Relaxed structures from a DFT study of Si at the coincidence interface of Cu(111) with Ti-terminated TiN(111)

They can include metastable forms and reference structures, such as a clean host or a free molecule. Learned potentials proposed many of the starting structures, and made any amorphous part.

A periodic cell (Cu83N27SiTi36), relaxed in r2SCAN with the first 30 atoms held:
147
Lattice="7.5849 4.3791 0 -7.5849 4.3791 0 0 0 24.2582" pbc="T T T"
N 0.834 1.48 19.421
N -1.695 2.94 19.379
N 3.362 2.94 19.379
N -4.223 4.399 19.422
N 0.834 4.399 19.422
N 5.89 4.399 19.422
N -1.695 5.859 19.421
N 3.362 5.859 19.421
N 0.834 7.319 19.379
Ti -2.522 1.507 20.564
Ti 2.535 1.507 20.564
Ti -0.041 2.94 20.564
Ti 5.016 2.94 20.564
Ti -2.522 4.372 20.564
Ti 2.535 4.372 20.564
Ti 0.006 5.886 20.564
Ti 2.488 7.319 20.564
Ti 0.006 8.751 20.564
Cu -0.501 0.865 22.843
Cu -4.088 2.943 22.843
Cu -1.695 2.94 22.771
Cu 0.969 2.943 22.843
Cu 3.362 2.94 22.771
Cu -5.552 5.01 22.843
Cu -0.495 5.01 22.843
Cu 4.561 5.01 22.843
Cu -3.029 5.244 22.843
Cu 2.027 5.244 22.843
Cu -1.56 7.322 22.843
Cu 0.834 7.319 22.771
Cu -2.935 2.187 0.654
Cu -0.419 2.238 0.655
Cu 2.122 2.187 0.655
Cu -6.778 4.39 0.656
Cu -4.22 4.399 0.658
Cu -1.721 4.391 0.655
Cu 0.836 4.398 0.658
Cu 3.335 4.39 0.655
Cu 5.892 4.399 0.658
Cu -2.948 6.617 0.655
Cu -0.406 6.566 0.655
Cu 2.108 6.618 0.655
Cu -1.685 1.479 2.72
Cu 0.839 1.476 2.716
Cu -5.483 3.673 2.72
Cu -2.958 3.663 2.72
Cu -0.428 3.672 2.72
Cu 2.098 3.663 2.722
Cu 4.628 3.672 2.721
Cu -4.213 5.858 2.721
Cu -1.69 5.856 2.715
Cu 0.843 5.856 2.72
Cu 3.366 5.856 2.715
Cu -0.432 8.043 2.721
Cu -0.423 0.748 4.785
Cu -4.217 2.936 4.785
Cu -1.688 2.939 4.78
Cu 0.837 2.937 4.783
Cu 3.369 2.939 4.781
Cu -5.477 5.128 4.784
Cu -2.951 5.124 4.782
Cu -0.423 5.128 4.784
Cu 2.103 5.125 4.785
Cu 4.636 5.129 4.781
Cu -1.69 7.318 4.785
Cu 0.84 7.318 4.774
Cu -2.949 2.215 6.848
Cu -0.424 2.204 6.848
Cu 2.106 2.216 6.84
Cu -6.73 4.394 6.841
Cu -1.677 4.397 6.848
Cu 3.381 4.398 6.84
Cu -2.951 6.581 6.841
Cu -0.42 6.598 6.84
Cu 2.101 6.581 6.841
Cu -4.208 4.395 6.859
Cu 0.842 4.396 6.859
Cu 5.902 4.402 6.858
Cu -1.721 1.492 8.922
Cu 0.862 1.467 8.892
Cu -5.457 3.624 8.915
Cu -0.409 3.626 8.922
Cu 4.647 3.633 8.907
Cu -2.914 3.696 8.924
Cu 2.135 3.692 8.908
Cu -4.242 5.867 8.907
Cu -1.678 5.875 8.892
Cu 0.802 5.865 8.916
Cu 3.359 5.85 8.892
Cu -0.39 8.084 8.916
Cu -0.495 0.901 10.994
Cu -4.036 2.934 10.998
Cu 0.991 2.932 10.976
Cu -5.541 5.004 10.973
Cu -0.506 4.979 10.993
Cu 4.564 5.005 10.97
Cu -3.008 5.26 10.972
Cu 2.044 5.255 10.976
Cu -1.54 7.317 10.978
Si -1.682 2.936 11.071
Cu 3.374 2.939 11.058
Cu 0.846 7.319 11.072
Ti -2.514 1.511 13.255
Ti 2.535 1.505 13.258
Ti -0.046 2.938 13.258
Ti 5.02 2.935 13.259
Ti -2.518 4.36 13.255
Ti 2.538 4.369 13.258
Ti 0.009 5.892 13.272
Ti 2.483 7.314 13.272
Ti 0.014 8.742 13.272
N -0.846 1.47 14.42
N -3.388 2.936 14.421
N 1.67 2.938 14.418
N -5.9 4.408 14.422
N -0.847 4.405 14.419
N 4.211 4.403 14.416
N -3.375 5.849 14.415
N 1.684 5.845 14.422
N -0.863 7.317 14.424
Ti 0.836 1.479 15.639
Ti 3.364 2.938 15.643
Ti -4.222 4.399 15.638
Ti 0.836 4.397 15.638
Ti 5.891 4.397 15.639
Ti -1.695 5.858 15.639
Ti 3.364 5.855 15.639
Ti -1.693 2.938 15.652
Ti 0.835 7.317 15.654
N -0.009 0.02 16.914
N -2.536 1.479 16.913
N 2.521 1.479 16.912
N -5.064 2.938 16.914
N -0.009 2.939 16.913
N 5.047 2.938 16.913
N -2.537 4.398 16.913
N 2.52 4.397 16.912
N -0.009 5.857 16.913
Ti -0.849 1.475 18.185
Ti -3.385 2.939 18.185
Ti 1.671 2.939 18.184
Ti -5.906 4.403 18.184
Ti -0.849 4.403 18.185
Ti 4.207 4.403 18.184
Ti -3.378 5.854 18.185
Ti 1.679 5.854 18.185
Ti -0.857 7.318 18.185

A periodic cell (Cu83N27SiTi36), relaxed in r2SCAN with the first 30 atoms held:
147
Lattice="7.5849 4.3791 0 -7.5849 4.3791 0 0 0 24.2582" pbc="T T T"
N 0.834 1.48 19.421
N -1.695 2.94 19.379
N 3.362 2.94 19.379
N -4.223 4.399 19.422
N 0.834 4.399 19.422
N 5.89 4.399 19.422
N -1.695 5.859 19.421
N 3.362 5.859 19.421
N 0.834 7.319 19.379
Ti -2.522 1.507 20.564
Ti 2.535 1.507 20.564
Ti -0.041 2.94 20.564
Ti 5.016 2.94 20.564
Ti -2.522 4.372 20.564
Ti 2.535 4.372 20.564
Ti 0.006 5.886 20.564
Ti 2.488 7.319 20.564
Ti 0.006 8.751 20.564
Cu -0.501 0.865 22.843
Cu -4.088 2.943 22.843
Cu -1.695 2.94 22.771
Cu 0.969 2.943 22.843
Cu 3.362 2.94 22.771
Cu -5.552 5.01 22.843
Cu -0.495 5.01 22.843
Cu 4.561 5.01 22.843
Cu -3.029 5.244 22.843
Cu 2.027 5.244 22.843
Cu -1.56 7.322 22.843
Cu 0.834 7.319 22.771
Cu 2.176 2.184 0.649
Cu -2.88 2.183 0.651
Cu -0.365 2.233 0.655
Cu -6.725 4.386 0.658
Cu -4.168 4.395 0.659
Cu -1.669 4.385 0.658
Cu 0.889 4.395 0.659
Cu 3.388 4.386 0.658
Cu 5.946 4.395 0.658
Cu -2.893 6.612 0.655
Cu -0.352 6.563 0.652
Cu 2.164 6.612 0.655
Cu -1.585 1.471 2.721
Cu 0.941 1.471 2.713
Cu -5.385 3.665 2.722
Cu -2.859 3.655 2.721
Cu -0.326 3.665 2.72
Cu 2.2 3.656 2.721
Cu 4.73 3.665 2.72
Cu -1.589 5.848 2.714
Cu 3.468 5.849 2.714
Cu -4.112 5.852 2.719
Cu 0.944 5.852 2.72
Cu -0.329 8.036 2.722
Cu -0.274 0.739 4.781
Cu -4.07 2.925 4.782
Cu -1.537 2.93 4.779
Cu 0.989 2.927 4.781
Cu 3.519 2.929 4.781
Cu -5.331 5.119 4.782
Cu -2.803 5.114 4.781
Cu -0.273 5.118 4.785
Cu 2.253 5.113 4.781
Cu 4.779 5.116 4.787
Cu -1.539 7.305 4.777
Cu 0.989 7.309 4.784
Cu -2.75 2.203 6.836
Cu -0.222 2.19 6.844
Cu 2.307 2.205 6.843
Cu -4.018 4.381 6.846
Cu 6.096 4.383 6.844
Cu -2.747 6.566 6.835
Cu -0.224 6.587 6.844
Cu 2.304 6.564 6.838
Cu -6.539 4.388 6.852
Cu -1.481 4.384 6.852
Cu 1.04 4.383 6.856
Cu 3.566 4.378 6.861
Cu -1.472 1.466 8.898
Cu 1.118 1.473 8.91
Cu -5.228 3.605 8.9
Cu -0.175 3.608 8.912
Cu 4.884 3.605 8.9
Cu -2.696 3.676 8.921
Cu -3.971 5.84 8.886
Cu -1.41 5.847 8.908
Cu 3.639 5.849 8.892
Cu 1.061 5.87 8.902
Cu -0.172 8.075 8.928
Cu 2.342 3.68 8.953
Cu -5.175 4.969 10.944
Cu -0.121 0.92 10.973
Cu -3.823 2.925 11.022
Si 1.25 2.932 11.031
Cu 3.587 2.931 11.044
Cu -0.109 4.955 10.971
Cu 4.928 4.975 10.953
Cu -2.66 5.268 10.955
Cu 2.395 5.291 10.951
Cu -1.311 7.302 11.032
Cu -1.453 2.934 11.062
Cu 1.066 7.322 11.055
Ti 2.486 1.524 13.247
Ti 2.489 4.347 13.245
Ti -2.551 1.512 13.257
Ti -0.037 2.937 13.277
Ti 5.015 2.936 13.271
Ti -2.552 4.364 13.259
Ti -0.028 5.901 13.27
Ti 2.488 7.314 13.261
Ti -0.028 8.733 13.271
N -0.869 1.464 14.415
N -3.407 2.938 14.429
N -5.925 4.405 14.409
N -0.869 4.411 14.413
N 4.184 4.404 14.405
N -3.402 5.85 14.406
N 1.661 5.847 14.409
N -0.882 7.317 14.442
N 1.646 2.938 14.451
Ti 0.815 1.473 15.645
Ti -1.708 2.939 15.645
Ti 3.348 2.938 15.646
Ti -4.24 4.401 15.635
Ti 0.815 4.404 15.643
Ti 5.872 4.401 15.641
Ti -1.713 5.854 15.642
Ti 3.345 5.855 15.634
Ti 0.822 7.318 15.647
N -0.021 0.018 16.915
N -2.548 1.48 16.912
N 2.509 1.479 16.912
N -5.075 2.938 16.912
N -0.02 2.939 16.915
N 5.035 2.939 16.914
N -2.549 4.397 16.913
N 2.508 4.398 16.912
N -0.02 5.859 16.915
Ti -0.855 1.475 18.186
Ti -3.39 2.939 18.182
Ti 1.667 2.939 18.183
Ti -5.91 4.403 18.185
Ti -0.854 4.402 18.186
Ti 4.202 4.403 18.185
Ti -3.384 5.854 18.186
Ti 1.674 5.854 18.186
Ti -0.862 7.318 18.183

A periodic cell (Cu83N27SiTi36), relaxed in r2SCAN with the first 30 atoms held:
147
Lattice="7.5849 4.3791 0 -7.5849 4.3791 0 0 0 24.2582" pbc="T T T"
N 0.834 1.48 19.421
N -1.695 2.94 19.379
N 3.362 2.94 19.379
N -4.223 4.399 19.422
N 0.834 4.399 19.422
N 5.89 4.399 19.422
N -1.695 5.859 19.421
N 3.362 5.859 19.421
N 0.834 7.319 19.379
Ti -2.522 1.507 20.564
Ti 2.535 1.507 20.564
Ti -0.041 2.94 20.564
Ti 5.016 2.94 20.564
Ti -2.522 4.372 20.564
Ti 2.535 4.372 20.564
Ti 0.006 5.886 20.564
Ti 2.488 7.319 20.564
Ti 0.006 8.751 20.564
Cu -0.501 0.865 22.843
Cu -4.088 2.943 22.843
Cu -1.695 2.94 22.771
Cu 0.969 2.943 22.843
Cu 3.362 2.94 22.771
Cu -5.552 5.01 22.843
Cu -0.495 5.01 22.843
Cu 4.561 5.01 22.843
Cu -3.029 5.244 22.843
Cu 2.027 5.244 22.843
Cu -1.56 7.322 22.843
Cu 0.834 7.319 22.771
Cu -2.935 2.183 0.653
Cu -0.42 2.235 0.652
Cu 2.122 2.183 0.653
Cu -6.779 4.386 0.654
Cu -4.221 4.396 0.658
Cu -1.722 4.387 0.652
Cu 0.837 4.396 0.657
Cu 3.335 4.388 0.655
Cu 5.893 4.395 0.658
Cu -2.948 6.614 0.655
Cu -0.407 6.563 0.653
Cu 2.109 6.614 0.655
Cu -1.683 1.474 2.716
Cu 0.839 1.471 2.712
Cu -5.484 3.667 2.717
Cu -2.958 3.658 2.718
Cu -0.427 3.667 2.713
Cu 2.099 3.658 2.719
Cu 4.63 3.667 2.717
Cu -1.689 5.849 2.712
Cu -4.212 5.853 2.72
Cu 0.844 5.853 2.719
Cu 3.368 5.85 2.715
Cu -0.43 8.038 2.721
Cu -0.423 0.743 4.784
Cu -4.22 2.929 4.779
Cu -1.687 2.931 4.774
Cu 0.838 2.929 4.778
Cu 3.372 2.933 4.777
Cu -5.478 5.119 4.778
Cu -2.95 5.116 4.784
Cu -0.421 5.119 4.778
Cu 2.104 5.117 4.784
Cu 4.636 5.12 4.777
Cu -1.69 7.308 4.776
Cu 0.842 7.311 4.777
Cu -2.964 2.198 6.827
Cu -0.423 2.2 6.849
Cu 2.118 2.198 6.826
Cu -6.732 4.392 6.842
Cu -1.672 4.383 6.846
Cu 3.379 4.385 6.842
Cu 5.9 4.39 6.846
Cu -2.946 6.568 6.843
Cu -0.423 6.596 6.828
Cu 2.099 6.568 6.845
Cu -4.21 4.383 6.852
Cu 0.841 4.384 6.855
Cu -1.711 1.484 8.905
Cu 0.841 1.48 8.902
Cu -5.467 3.62 8.908
Si -0.406 3.613 8.916
Cu 4.646 3.622 8.903
Cu -2.911 3.678 8.914
Cu 2.124 3.679 8.909
Cu -1.681 5.84 8.902
Cu 0.805 5.843 8.913
Cu 3.374 5.843 8.899
Cu -4.243 5.851 8.907
Cu -0.395 8.059 8.905
Cu -0.49 0.837 10.987
Cu -4.086 2.929 10.974
Cu 0.961 2.936 10.979
Cu -5.552 5.012 10.971
Cu -0.496 5.004 10.963
Cu 4.573 5.013 10.966
Cu -3.031 5.245 10.993
Cu 2.055 5.252 10.991
Cu -1.565 7.299 10.971
Cu -1.683 2.927 11.063
Cu 3.36 2.943 11.062
Cu 0.833 7.312 11.063
Ti -2.52 1.509 13.257
Ti 2.535 1.508 13.26
Ti -0.042 2.937 13.272
Ti 5.017 2.936 13.26
Ti -2.519 4.368 13.265
Ti 2.537 4.367 13.263
Ti 0.008 5.888 13.259
Ti 2.488 7.316 13.261
Ti 0.01 8.748 13.266
N -0.847 1.468 14.422
N -3.391 2.938 14.42
N 1.666 2.938 14.423
N -5.902 4.407 14.42
N -0.845 4.408 14.421
N 4.211 4.406 14.418
N -3.375 5.848 14.42
N 1.682 5.848 14.42
N -0.862 7.318 14.42
Ti 0.835 1.478 15.642
Ti -1.694 2.938 15.648
Ti 3.363 2.938 15.646
Ti -4.222 4.399 15.639
Ti 0.835 4.4 15.641
Ti 5.891 4.399 15.638
Ti -1.694 5.858 15.64
Ti 3.363 5.858 15.638
Ti 0.835 7.318 15.646
N -0.009 0.019 16.913
N -2.537 1.479 16.913
N 2.52 1.479 16.913
N -5.065 2.939 16.913
N -0.009 2.939 16.914
N 5.048 2.939 16.913
N -2.537 4.399 16.913
N 2.52 4.398 16.913
N -0.009 5.859 16.913
Ti -0.85 1.475 18.186
Ti -3.385 2.939 18.184
Ti 1.671 2.939 18.185
Ti -5.906 4.403 18.185
Ti -0.85 4.403 18.185
Ti 4.207 4.403 18.184
Ti -3.378 5.854 18.185
Ti 1.678 5.855 18.185
Ti -0.857 7.318 18.185

A periodic cell (Cu83N27SiTi36), relaxed in r2SCAN with the first 30 atoms held:
147
Lattice="7.5849 4.3791 0 -7.5849 4.3791 0 0 0 24.2582" pbc="T T T"
N 0.834 1.48 19.421
N -1.695 2.94 19.379
N 3.362 2.94 19.379
N -4.223 4.399 19.422
N 0.834 4.399 19.422
N 5.89 4.399 19.422
N -1.695 5.859 19.421
N 3.362 5.859 19.421
N 0.834 7.319 19.379
Ti -2.522 1.507 20.564
Ti 2.535 1.507 20.564
Ti -0.041 2.94 20.564
Ti 5.016 2.94 20.564
Ti -2.522 4.372 20.564
Ti 2.535 4.372 20.564
Ti 0.006 5.886 20.564
Ti 2.488 7.319 20.564
Ti 0.006 8.751 20.564
Cu -0.501 0.865 22.843
Cu -4.088 2.943 22.843
Cu -1.695 2.94 22.771
Cu 0.969 2.943 22.843
Cu 3.362 2.94 22.771
Cu -5.552 5.01 22.843
Cu -0.495 5.01 22.843
Cu 4.561 5.01 22.843
Cu -3.029 5.244 22.843
Cu 2.027 5.244 22.843
Cu -1.56 7.322 22.843
Cu 0.834 7.319 22.771
Cu -2.935 2.188 0.653
Cu -0.42 2.239 0.652
Cu 2.123 2.187 0.652
Cu -6.779 4.39 0.653
Cu -4.221 4.399 0.657
Cu -1.723 4.39 0.654
Cu 0.836 4.399 0.657
Cu 3.335 4.39 0.654
Cu 5.892 4.399 0.657
Cu -2.948 6.618 0.654
Cu -0.407 6.566 0.653
Cu 2.107 6.617 0.654
Cu -1.684 1.481 2.717
Cu 0.839 1.478 2.706
Cu -5.485 3.673 2.717
Cu -2.958 3.665 2.719
Cu -0.428 3.673 2.719
Cu 2.099 3.664 2.718
Cu 4.629 3.673 2.72
Cu -4.213 5.859 2.718
Cu -1.689 5.857 2.709
Cu 0.843 5.86 2.719
Cu 3.367 5.857 2.71
Cu -0.43 8.044 2.719
Cu -0.423 0.749 4.775
Cu -4.218 2.937 4.776
Cu -1.686 2.94 4.781
Cu 0.839 2.937 4.776
Cu 3.367 2.938 4.782
Cu -5.479 5.13 4.775
Cu -2.949 5.128 4.779
Cu -0.424 5.132 4.779
Cu 2.106 5.128 4.776
Cu 4.633 5.13 4.775
Cu -1.691 7.314 4.779
Cu 0.839 7.322 4.782
Cu -2.949 2.214 6.838
Cu -0.418 2.2 6.844
Cu 2.098 2.213 6.845
Cu -6.734 4.407 6.845
Cu -4.201 4.392 6.833
Cu -1.671 4.396 6.846
Cu 0.843 4.414 6.833
Cu 3.374 4.396 6.839
Cu 5.886 4.392 6.833
Cu -2.959 6.577 6.847
Cu -0.426 6.604 6.846
Cu 2.104 6.587 6.838
Cu -1.713 1.488 8.903
Si 0.846 1.477 8.907
Cu -5.469 3.638 8.903
Cu -0.398 3.618 8.915
Cu 4.646 3.633 8.903
Cu -2.923 3.695 8.904
Cu 2.13 3.69 8.903
Cu -4.266 5.865 8.916
Cu -1.684 5.858 8.903
Cu 0.809 5.868 8.904
Cu 3.374 5.857 8.892
Cu -0.389 8.093 8.916
Cu -0.484 0.879 10.972
Cu -4.096 2.935 10.966
Cu 0.988 2.93 10.974
Cu -5.555 5.005 10.971
Cu -0.48 5.019 10.972
Cu 4.577 5.026 10.962
Cu -3.008 5.238 10.973
Cu 2.055 5.234 10.965
Cu -1.56 7.316 10.974
Cu 3.391 2.945 11.082
Cu -1.702 2.952 11.083
Cu 0.838 7.296 11.083
Ti -2.518 1.505 13.258
Ti 2.538 1.506 13.264
Ti -0.04 2.936 13.264
Ti 5.019 2.934 13.266
Ti -2.519 4.37 13.267
Ti 2.535 4.367 13.258
Ti 0.007 5.884 13.266
Ti 2.49 7.318 13.259
Ti 0.009 8.746 13.263
N -0.845 1.467 14.421
N -3.389 2.936 14.419
N 1.666 2.937 14.421
N -5.902 4.407 14.42
N -0.846 4.406 14.423
N 4.21 4.406 14.418
N -3.373 5.848 14.423
N 1.683 5.848 14.419
N -0.862 7.316 14.423
Ti 0.835 1.478 15.642
Ti -1.694 2.937 15.647
Ti 3.363 2.939 15.646
Ti -4.222 4.397 15.64
Ti 0.836 4.398 15.64
Ti 5.891 4.398 15.64
Ti -1.693 5.857 15.643
Ti 3.363 5.857 15.638
Ti 0.836 7.318 15.647
N -0.009 0.019 16.913
N -2.537 1.479 16.913
N 2.52 1.479 16.913
N -5.065 2.938 16.913
N -0.009 2.938 16.914
N 5.048 2.939 16.914
N -2.537 4.398 16.914
N 2.519 4.398 16.913
N -0.008 5.858 16.914
Ti -0.85 1.475 18.185
Ti -3.385 2.939 18.185
Ti 1.671 2.939 18.185
Ti -5.906 4.403 18.185
Ti -0.85 4.402 18.185
Ti 4.207 4.403 18.184
Ti -3.379 5.854 18.185
Ti 1.678 5.854 18.185
Ti -0.857 7.318 18.185

A periodic cell (Cu84N27SiTi36), relaxed in r2SCAN with the first 30 atoms held:
148
Lattice="7.5849 4.3791 0 -7.5849 4.3791 0 0 0 24.2582" pbc="T T T"
N 0.834 1.48 19.421
N -1.695 2.94 19.379
N 3.362 2.94 19.379
N -4.223 4.399 19.422
N 0.834 4.399 19.422
N 5.89 4.399 19.422
N -1.695 5.859 19.421
N 3.362 5.859 19.421
N 0.834 7.319 19.379
Ti -2.522 1.507 20.564
Ti 2.535 1.507 20.564
Ti -0.041 2.94 20.564
Ti 5.016 2.94 20.564
Ti -2.522 4.372 20.564
Ti 2.535 4.372 20.564
Ti 0.006 5.886 20.564
Ti 2.488 7.319 20.564
Ti 0.006 8.751 20.564
Cu -0.501 0.865 22.843
Cu -4.088 2.943 22.843
Cu -1.695 2.94 22.771
Cu 0.969 2.943 22.843
Cu 3.362 2.94 22.771
Cu -5.552 5.01 22.843
Cu -0.495 5.01 22.843
Cu 4.561 5.01 22.843
Cu -3.029 5.244 22.843
Cu 2.027 5.244 22.843
Cu -1.56 7.322 22.843
Cu 0.834 7.319 22.771
Cu -2.934 2.188 0.641
Cu -0.419 2.239 0.641
Cu 2.124 2.187 0.643
Cu -6.779 4.391 0.642
Cu -4.221 4.4 0.649
Cu -1.724 4.39 0.643
Cu 0.836 4.4 0.644
Cu 3.334 4.393 0.642
Cu 5.893 4.4 0.647
Cu -2.949 6.62 0.642
Cu -0.408 6.566 0.641
Cu 2.108 6.621 0.642
Cu -1.686 1.481 2.696
Cu 0.842 1.479 2.69
Cu -5.487 3.677 2.702
Cu -2.961 3.664 2.703
Cu -0.428 3.673 2.694
Cu 2.099 3.668 2.695
Cu 4.627 3.675 2.696
Cu -4.212 5.861 2.702
Cu -1.694 5.855 2.691
Cu 0.84 5.86 2.694
Cu 3.364 5.863 2.691
Cu -0.431 8.045 2.696
Cu -0.42 0.755 4.741
Cu -1.686 2.941 4.745
Cu 0.845 2.942 4.745
Cu 3.367 2.946 4.746
Cu -0.426 5.124 4.745
Cu 2.098 5.135 4.746
Cu 4.627 5.134 4.741
Cu -1.689 7.314 4.741
Cu 0.836 7.319 4.746
Cu -4.226 2.944 4.761
Cu -5.474 5.136 4.759
Cu -2.953 5.123 4.761
Cu -2.944 2.227 6.787
Cu -0.402 2.224 6.794
Cu 2.11 2.226 6.816
Cu -6.732 4.39 6.787
Cu -4.213 4.401 6.845
Cu -1.673 4.393 6.816
Cu 0.843 4.402 6.815
Cu 3.352 4.412 6.795
Cu 5.9 4.401 6.769
Cu -2.964 6.588 6.788
Cu -0.421 6.57 6.795
Cu 2.094 6.586 6.816
Cu 0.847 1.419 8.822
Cu -1.647 1.506 8.788
Cu 4.598 3.693 8.79
Cu -1.74 5.891 8.822
Cu 3.426 5.897 8.822
Cu -0.42 8.008 8.791
Cu -5.46 3.598 8.896
Cu -2.892 3.725 8.896
Cu -0.39 3.684 8.917
Cu 2.082 3.693 8.917
Cu 0.84 5.831 8.917
Cu -4.285 5.886 8.895
Cu -0.4 0.546 10.836
Cu 4.807 5.254 10.831
Cu -1.877 7.408 10.838
Cu -1.177 2.734 11.037
Cu 3.296 3.492 11.04
Cu 0.403 6.978 11.041
Cu 1.332 2.191 11.075
Si 0.836 4.4 11.098
Cu -1.323 5.084 11.077
Cu 2.512 5.924 11.076
Cu -3.459 3.24 11.159
Cu -5.603 4.32 11.162
Cu -3.596 5.639 11.162
Ti -2.541 1.503 13.249
Ti 2.529 1.478 13.305
Ti -5.069 2.941 13.304
Ti 5.029 2.917 13.251
Ti -0.002 2.959 13.276
Ti -7.566 4.386 13.251
Ti -2.537 4.388 13.304
Ti 2.498 4.387 13.277
Ti 0.01 5.84 13.277
N -0.849 1.471 14.406
N -3.38 2.932 14.447
N 1.674 2.941 14.446
N -5.91 4.399 14.447
N -0.845 4.397 14.445
N 4.21 4.4 14.406
N -3.374 5.856 14.449
N 1.676 5.85 14.445
N -0.856 7.317 14.407
Ti 0.831 1.475 15.649
Ti 5.892 4.397 15.626
Ti -1.693 5.861 15.65
Ti 3.369 5.854 15.649
Ti -1.692 2.93 15.654
Ti 3.37 2.942 15.655
Ti -4.222 4.397 15.662
Ti 0.836 4.397 15.668
Ti 0.828 7.32 15.655
N -0.013 0.019 16.916
N -2.535 1.474 16.915
N 2.519 1.481 16.921
N -5.067 2.935 16.921
N -0.01 2.937 16.923
N 5.051 2.942 16.916
N -2.533 4.397 16.921
N 2.522 4.397 16.923
N -0.009 5.859 16.923
Ti -0.85 1.474 18.186
Ti -3.385 2.938 18.189
Ti 1.671 2.938 18.191
Ti -5.907 4.403 18.19
Ti -0.85 4.403 18.191
Ti 4.208 4.403 18.186
Ti -3.378 5.854 18.189
Ti 1.679 5.854 18.191
Ti -0.858 7.318 18.187

A periodic cell (Cu84N27SiTi36), relaxed in r2SCAN with the first 30 atoms held:
148
Lattice="7.5849 4.3791 0 -7.5849 4.3791 0 0 0 24.2582" pbc="T T T"
N 0.834 1.48 19.421
N -1.695 2.94 19.379
N 3.362 2.94 19.379
N -4.223 4.399 19.422
N 0.834 4.399 19.422
N 5.89 4.399 19.422
N -1.695 5.859 19.421
N 3.362 5.859 19.421
N 0.834 7.319 19.379
Ti -2.522 1.507 20.564
Ti 2.535 1.507 20.564
Ti -0.041 2.94 20.564
Ti 5.016 2.94 20.564
Ti -2.522 4.372 20.564
Ti 2.535 4.372 20.564
Ti 0.006 5.886 20.564
Ti 2.488 7.319 20.564
Ti 0.006 8.751 20.564
Cu -0.501 0.865 22.843
Cu -4.088 2.943 22.843
Cu -1.695 2.94 22.771
Cu 0.969 2.943 22.843
Cu 3.362 2.94 22.771
Cu -5.552 5.01 22.843
Cu -0.495 5.01 22.843
Cu 4.561 5.01 22.843
Cu -3.029 5.244 22.843
Cu 2.027 5.244 22.843
Cu -1.56 7.322 22.843
Cu 0.834 7.319 22.771
Cu -2.934 2.186 0.639
Cu -0.418 2.241 0.641
Cu 2.122 2.187 0.64
Cu -6.779 4.393 0.641
Cu -4.22 4.401 0.645
Cu -1.722 4.391 0.64
Cu 0.836 4.401 0.645
Cu 3.333 4.392 0.64
Cu 5.893 4.4 0.644
Cu -2.948 6.62 0.639
Cu -0.405 6.568 0.639
Cu 2.11 6.621 0.64
Cu -1.684 1.48 2.693
Cu 0.838 1.48 2.692
Cu -5.485 3.678 2.694
Cu -2.956 3.664 2.694
Cu -0.427 3.674 2.694
Cu 2.096 3.665 2.694
Cu 4.625 3.674 2.694
Cu -4.215 5.86 2.694
Cu -1.691 5.859 2.682
Cu 0.844 5.864 2.693
Cu 3.366 5.859 2.686
Cu -0.43 8.047 2.694
Cu -4.216 2.941 4.739
Cu -1.683 2.935 4.744
Cu 3.357 2.942 4.745
Cu -2.953 5.13 4.736
Cu -0.422 5.133 4.734
Cu 2.104 5.133 4.738
Cu 4.632 5.131 4.738
Cu -1.69 7.321 4.735
Cu 0.844 7.332 4.744
Cu -0.421 0.752 4.753
Cu 0.838 2.939 4.754
Cu -5.481 5.135 4.753
Cu -2.953 2.209 6.789
Cu -0.416 2.205 6.827
Cu 2.098 2.216 6.828
Cu -6.736 4.414 6.827
Cu -4.214 4.395 6.793
Cu -1.678 4.391 6.771
Cu 0.853 4.408 6.792
Cu 3.369 4.412 6.789
Cu 5.893 4.41 6.793
Cu -2.963 6.595 6.771
Cu -0.413 6.606 6.77
Cu 2.115 6.593 6.788
Cu -1.684 5.864 8.747
Cu -2.926 3.66 8.826
Cu -0.365 3.7 8.829
Cu 4.614 3.662 8.827
Cu -4.216 5.806 8.832
Cu 0.847 5.892 8.823
Cu -0.469 8.088 8.831
Cu -1.731 1.524 8.869
Cu 0.847 1.486 8.95
Cu -5.485 3.615 8.868
Cu 2.166 3.698 8.871
Cu 3.374 5.864 8.883
Cu -2.752 5.017 10.835
Cu -0.414 5.358 10.829
Cu -1.881 7.211 10.836
Cu -3.411 2.596 11.045
Cu -1.152 3.084 11.043
Cu 3.937 4.602 11.046
Cu 2.001 5.99 11.044
Cu 0.457 7.713 11.045
Cu 3.223 2.404 11.051
Cu 1.243 3.732 11.104
Cu -4.985 4.379 11.106
Cu 6.268 5.084 11.107
Si 0.842 1.474 11.284
Ti 5.027 2.954 13.245
Ti -2.54 4.367 13.245
Ti 0.02 5.865 13.244
Ti 0.007 0.024 13.313
Ti -2.544 1.483 13.28
Ti 2.507 1.484 13.315
Ti -5.065 2.925 13.279
Ti -0.008 2.917 13.313
Ti 2.532 4.399 13.28
N -3.38 2.938 14.436
N -0.853 4.41 14.41
N 4.209 4.396 14.436
N -3.365 5.851 14.412
N 1.676 5.853 14.435
N -0.862 7.306 14.411
N -0.852 1.474 14.454
N 1.677 2.939 14.454
N -5.905 4.395 14.454
Ti -4.215 4.395 15.65
Ti 0.833 4.403 15.649
Ti 5.887 4.393 15.65
Ti -1.692 5.856 15.629
Ti 0.835 1.477 15.683
Ti -1.695 2.943 15.656
Ti 3.37 2.937 15.657
Ti 3.363 5.856 15.651
Ti 0.832 7.311 15.656
N -0.011 0.015 16.925
N -2.536 1.479 16.92
N 2.524 1.478 16.925
N -5.066 2.939 16.92
N -0.01 2.941 16.925
N 5.05 2.935 16.918
N -2.535 4.401 16.918
N 2.519 4.397 16.92
N -0.012 5.857 16.917
Ti -0.851 1.474 18.193
Ti -3.385 2.938 18.188
Ti 1.672 2.94 18.192
Ti -5.905 4.402 18.192
Ti -0.85 4.403 18.187
Ti 4.207 4.403 18.188
Ti -3.377 5.853 18.187
Ti 1.678 5.854 18.188
Ti -0.858 7.317 18.187
